Relaxed structures: Fm-3m ZrN(100) on Immm K2PtS2(013)

8 cells of ZrN(100) on 2 of K2PtS2(013), with [03-1] along [100]; the film is strained by +1.3% and −1.8% in the plane and +0.3% along its normal. The learned potential PET-MAD placed the film on the substrate, for up to three pairs of terminations. DFT then relaxed up to 6 Å on each side of the interface, with the rest of the substrate held and the rest of the film rigid, and the same atoms of each slab alone.

The interface (32 K, 48 N, 16 Pt, 32 S and 48 Zr atoms), relaxed in r2SCAN+rVV10:
176
Lattice="-7.2203 0 0 -1.8051 -11.5635 0 0 0 48" pbc="T T F"
S -7.222 -0.317 6.506
S -3.612 -0.317 6.506
K -7.218 -6.864 6.941
K -3.608 -6.864 6.941
Pt -7.222 -10.525 7.158
Pt -3.612 -10.525 7.158
K -5.412 -2.573 7.375
K -1.802 -2.573 7.375
S -5.417 -9.137 7.793
S -1.807 -9.137 7.793
S -5.418 -5.403 9.049
S -1.808 -5.403 9.049
K -7.218 -0.077 9.74
K -3.608 -0.077 9.74
Pt -7.224 -4.07 9.806
Pt -3.614 -4.07 9.806
K -7.219 -8.025 10.165
K -3.609 -8.025 10.165
S -5.419 -2.721 10.553
S -1.809 -2.721 10.553
S -7.22 -10.581 12.126
S -3.61 -10.581 12.126
K -5.415 -5.224 12.524
K -1.805 -5.224 12.524
Pt -5.415 -9.175 12.744
Pt -1.805 -9.175 12.744
K -7.22 -1.563 12.963
K -3.61 -1.563 12.963
S -7.22 -7.77 13.362
S -3.61 -7.77 13.362
S -7.22 -4.12 14.966
S -3.61 -4.12 14.966
K -7.22 -10.327 15.364
K -3.61 -10.327 15.364
Pt -5.415 -2.715 15.584
Pt -1.805 -2.715 15.584
K -5.415 -6.666 15.804
K -1.805 -6.666 15.804
S -7.22 -1.309 16.202
S -3.61 -1.309 16.202
S -5.415 -9.224 17.806
S -1.805 -9.224 17.806
K -7.22 -3.867 18.204
K -3.61 -3.867 18.204
Pt -7.22 -7.818 18.424
Pt -3.61 -7.818 18.424
K -5.415 -0.205 18.644
K -1.805 -0.205 18.644
S -5.415 -6.412 19.042
S -1.805 -6.412 19.042
S -5.415 -2.763 20.646
S -1.805 -2.763 20.646
K -5.415 -8.97 21.045
K -1.805 -8.97 21.045
Pt -7.22 -1.357 21.264
Pt -3.61 -1.357 21.264
K -7.22 -5.309 21.484
K -3.61 -5.309 21.484
S -7.22 -11.515 21.882
S -3.61 -11.515 21.882
S -7.224 -7.867 23.475
S -3.611 -7.864 23.473
K -5.396 -2.481 23.874
K -1.786 -2.476 23.877
Pt -5.418 -6.464 24.097
Pt -1.808 -6.459 24.098
K -5.403 -10.437 24.281
K -1.795 -10.435 24.272
S -7.218 -5.051 24.711
S -3.618 -5.062 24.722
S -7.17 -1.41 26.402
S -3.543 -1.411 26.384
K -3.603 -7.723 26.674
K -7.244 -7.582 26.683
Pt -3.53 -11.53 26.921
Pt -7.154 -11.561 26.975
K -5.446 -3.87 27.031
K -1.837 -3.89 27.006
S -1.703 -10.013 27.337
S -5.337 -10.098 27.39
Zr -4.509 -10.544 29.923
N -3.694 -8.363 29.928
N -7.97 -6.95 29.856
N -5.04 -5.47 29.85
N -2.1 -4.022 29.868
N -6.378 -2.603 29.915
Zr -1.566 -9.134 29.968
Zr -1.31 -1.841 30.04
N -3.464 -1.152 30.001
Zr -5.605 -0.43 29.968
N -2.352 -11.296 30.064
N -6.661 -9.816 30.076
Zr -5.841 -7.669 30.089
Zr -2.901 -6.206 30.068
Zr -7.175 -4.779 30.101
Zr -4.228 -3.294 30.123
N -4.487 -10.544 32.199
N -1.553 -9.108 32.219
N -5.84 -7.668 32.237
N -2.903 -6.222 32.228
N -7.184 -4.763 32.25
N -1.319 -1.854 32.215
N -5.611 -0.423 32.193
Zr -2.341 -11.256 32.281
Zr -6.64 -9.835 32.284
Zr -3.695 -8.397 32.27
Zr -7.995 -6.947 32.259
Zr -5.04 -5.489 32.269
Zr -2.098 -4.04 32.264
N -4.249 -3.298 32.262
Zr -6.393 -2.582 32.275
Zr -3.456 -1.119 32.279
N -2.339 -11.266 34.544
Zr -4.483 -10.543 34.544
N -6.626 -9.82 34.544
Zr -1.549 -9.098 34.544
N -3.693 -8.375 34.544
Zr -5.836 -7.652 34.544
N -7.98 -6.929 34.544
Zr -2.903 -6.207 34.544
N -5.047 -5.484 34.544
Zr -7.19 -4.761 34.544
N -2.114 -4.039 34.544
Zr -4.257 -3.316 34.544
N -6.401 -2.593 34.544
Zr -1.324 -1.87 34.544
N -3.467 -1.148 34.544
Zr -5.611 -0.425 34.544
Zr -2.339 -11.266 36.841
N -4.483 -10.543 36.841
Zr -6.626 -9.82 36.841
N -1.549 -9.098 36.841
Zr -3.693 -8.375 36.841
N -5.836 -7.652 36.841
Zr -7.98 -6.929 36.841
N -2.903 -6.207 36.841
Zr -5.047 -5.484 36.841
N -7.19 -4.761 36.841
Zr -2.114 -4.039 36.841
N -4.257 -3.316 36.841
Zr -6.401 -2.593 36.841
N -1.324 -1.87 36.841
Zr -3.467 -1.148 36.841
N -5.611 -0.425 36.841
Zr -4.484 -10.544 39.12
Zr -1.551 -9.099 39.12
Zr -5.838 -7.653 39.12
Zr -2.905 -6.208 39.12
Zr -7.192 -4.762 39.12
Zr -4.258 -3.317 39.12
Zr -1.325 -1.871 39.12
Zr -5.612 -0.426 39.12
N -2.339 -11.267 39.151
N -6.626 -9.821 39.151
N -3.693 -8.376 39.151
N -7.98 -6.93 39.151
N -5.046 -5.485 39.151
N -2.113 -4.039 39.151
N -6.4 -2.594 39.151
N -3.467 -1.148 39.151
Zr -2.339 -11.265 41.306
Zr -6.626 -9.82 41.306
Zr -3.693 -8.375 41.306
Zr -7.98 -6.929 41.306
Zr -5.047 -5.484 41.306
Zr -2.114 -4.038 41.306
Zr -6.401 -2.593 41.306
Zr -3.467 -1.147 41.306
N -4.481 -10.541 41.509
N -1.548 -9.096 41.509
N -5.835 -7.651 41.509
N -2.902 -6.205 41.509
N -7.189 -4.76 41.509
N -4.255 -3.314 41.509
N -1.322 -1.869 41.509
N -5.609 -0.423 41.509

The slab of Immm K2PtS2(013) alone (32 K, 16 Pt and 32 S atoms), relaxed in r2SCAN+rVV10:
80
Lattice="-7.2203 0 0 -1.8051 -11.5635 0 0 0 34.56" pbc="T T F"
S -7.222 -0.317 6.784
S -3.612 -0.317 6.784
K -7.218 -6.864 7.22
K -3.608 -6.864 7.22
Pt -7.222 -10.525 7.436
Pt -3.612 -10.525 7.436
K -5.412 -2.573 7.654
K -1.802 -2.573 7.654
S -5.417 -9.137 8.072
S -1.807 -9.137 8.072
S -5.418 -5.403 9.328
S -1.808 -5.403 9.328
K -7.218 -0.077 10.018
K -3.608 -0.077 10.018
Pt -7.224 -4.07 10.084
Pt -3.614 -4.07 10.084
K -7.219 -8.025 10.443
K -3.609 -8.025 10.443
S -5.419 -2.721 10.831
S -1.809 -2.721 10.831
S -7.22 -10.581 12.404
S -3.61 -10.581 12.404
K -5.415 -5.224 12.803
K -1.805 -5.224 12.803
Pt -5.415 -9.175 13.022
Pt -1.805 -9.175 13.022
K -7.22 -1.563 13.242
K -3.61 -1.563 13.242
S -7.22 -7.77 13.64
S -3.61 -7.77 13.64
S -7.22 -4.12 15.244
S -3.61 -4.12 15.244
K -7.22 -10.327 15.643
K -3.61 -10.327 15.643
Pt -5.415 -2.715 15.862
Pt -1.805 -2.715 15.862
K -5.415 -6.666 16.082
K -1.805 -6.666 16.082
S -7.22 -1.309 16.48
S -3.61 -1.309 16.48
S -5.415 -9.224 18.084
S -1.805 -9.224 18.084
K -7.22 -3.867 18.483
K -3.61 -3.867 18.483
Pt -7.22 -7.818 18.702
Pt -3.61 -7.818 18.702
K -5.415 -0.205 18.922
K -1.805 -0.205 18.922
S -5.415 -6.412 19.32
S -1.805 -6.412 19.32
S -5.415 -2.763 20.925
S -1.805 -2.763 20.925
K -5.415 -8.97 21.323
K -1.805 -8.97 21.323
Pt -7.22 -1.357 21.542
Pt -3.61 -1.357 21.542
K -7.22 -5.309 21.762
K -3.61 -5.309 21.762
S -7.22 -11.515 22.16
S -3.61 -11.515 22.16
S -7.22 -7.799 23.733
S -3.61 -7.798 23.733
K -5.415 -2.52 24.145
K -1.805 -2.518 24.146
Pt -5.416 -6.462 24.496
Pt -1.804 -6.462 24.496
K -5.416 -10.446 24.583
K -1.804 -10.445 24.583
S -7.22 -5.137 25.275
S -3.61 -5.137 25.274
S -7.22 -1.39 26.435
S -3.611 -1.391 26.436
K -7.219 -7.985 26.945
K -3.609 -7.986 26.942
Pt -5.415 -0.011 27.103
Pt -1.806 -0.011 27.103
K -5.415 -3.564 27.432
K -1.805 -3.562 27.434
S -5.415 -10.227 27.792
S -1.805 -10.228 27.791

The strained slab of Fm-3m ZrN(100) alone (48 N and 48 Zr atoms), relaxed in r2SCAN+rVV10:
96
Lattice="-7.2203 0 0 -1.8051 -11.5635 0 0 0 25.6" pbc="T T F"
N -2.327 -11.261 7.026
N -6.614 -9.815 7.026
N -3.68 -8.37 7.026
N -7.968 -6.925 7.026
N -5.034 -5.479 7.026
N -2.101 -4.034 7.026
N -6.388 -2.588 7.026
N -3.455 -1.143 7.026
Zr -4.47 -10.538 7.194
Zr -1.537 -9.093 7.194
Zr -5.824 -7.647 7.194
Zr -2.891 -6.202 7.194
Zr -7.178 -4.757 7.194
Zr -4.245 -3.311 7.194
Zr -1.311 -1.866 7.194
Zr -5.599 -0.42 7.194
N -4.47 -10.538 9.35
N -1.537 -9.093 9.35
N -5.824 -7.647 9.35
N -2.891 -6.202 9.35
N -7.178 -4.756 9.35
N -4.244 -3.311 9.35
N -1.311 -1.865 9.35
N -5.598 -0.42 9.35
Zr -2.327 -11.261 9.388
Zr -6.614 -9.815 9.388
Zr -3.681 -8.37 9.388
Zr -7.968 -6.925 9.388
Zr -5.034 -5.479 9.388
Zr -2.101 -4.034 9.388
Zr -6.388 -2.588 9.388
Zr -3.455 -1.143 9.388
N -2.327 -11.261 11.652
Zr -4.47 -10.538 11.652
N -6.614 -9.816 11.652
Zr -1.537 -9.093 11.652
N -3.68 -8.37 11.652
Zr -5.824 -7.647 11.652
N -7.967 -6.925 11.652
Zr -2.891 -6.202 11.652
N -5.034 -5.479 11.652
Zr -7.178 -4.757 11.652
N -2.101 -4.034 11.652
Zr -4.245 -3.311 11.652
N -6.388 -2.588 11.652
Zr -1.311 -1.866 11.652
N -3.455 -1.143 11.652
Zr -5.598 -0.42 11.652
Zr -2.327 -11.261 13.949
N -4.47 -10.538 13.949
Zr -6.614 -9.816 13.949
N -1.537 -9.093 13.949
Zr -3.68 -8.37 13.949
N -5.824 -7.647 13.949
Zr -7.967 -6.925 13.949
N -2.891 -6.202 13.949
Zr -5.034 -5.479 13.949
N -7.178 -4.757 13.949
Zr -2.101 -4.034 13.949
N -4.245 -3.311 13.949
Zr -6.388 -2.588 13.949
N -1.311 -1.866 13.949
Zr -3.455 -1.143 13.949
N -5.598 -0.42 13.949
Zr -4.471 -10.54 16.227
Zr -1.538 -9.094 16.227
Zr -5.825 -7.649 16.227
Zr -2.892 -6.203 16.227
Zr -7.179 -4.758 16.227
Zr -4.246 -3.312 16.227
Zr -1.313 -1.867 16.227
Zr -5.6 -0.421 16.227
N -2.326 -11.262 16.258
N -6.613 -9.816 16.258
N -3.68 -8.371 16.258
N -7.967 -6.925 16.258
N -5.034 -5.48 16.258
N -2.101 -4.035 16.258
N -6.388 -2.589 16.258
N -3.454 -1.144 16.258
Zr -2.327 -11.261 18.414
Zr -6.614 -9.815 18.414
Zr -3.681 -8.37 18.414
Zr -7.968 -6.924 18.414
Zr -5.034 -5.479 18.414
Zr -2.101 -4.034 18.414
Zr -6.388 -2.588 18.414
Zr -3.455 -1.143 18.414
N -4.469 -10.537 18.616
N -1.535 -9.091 18.616
N -5.822 -7.646 18.616
N -2.889 -6.2 18.616
N -7.176 -4.755 18.616
N -4.243 -3.309 18.616
N -1.31 -1.864 18.616
N -5.597 -0.419 18.616
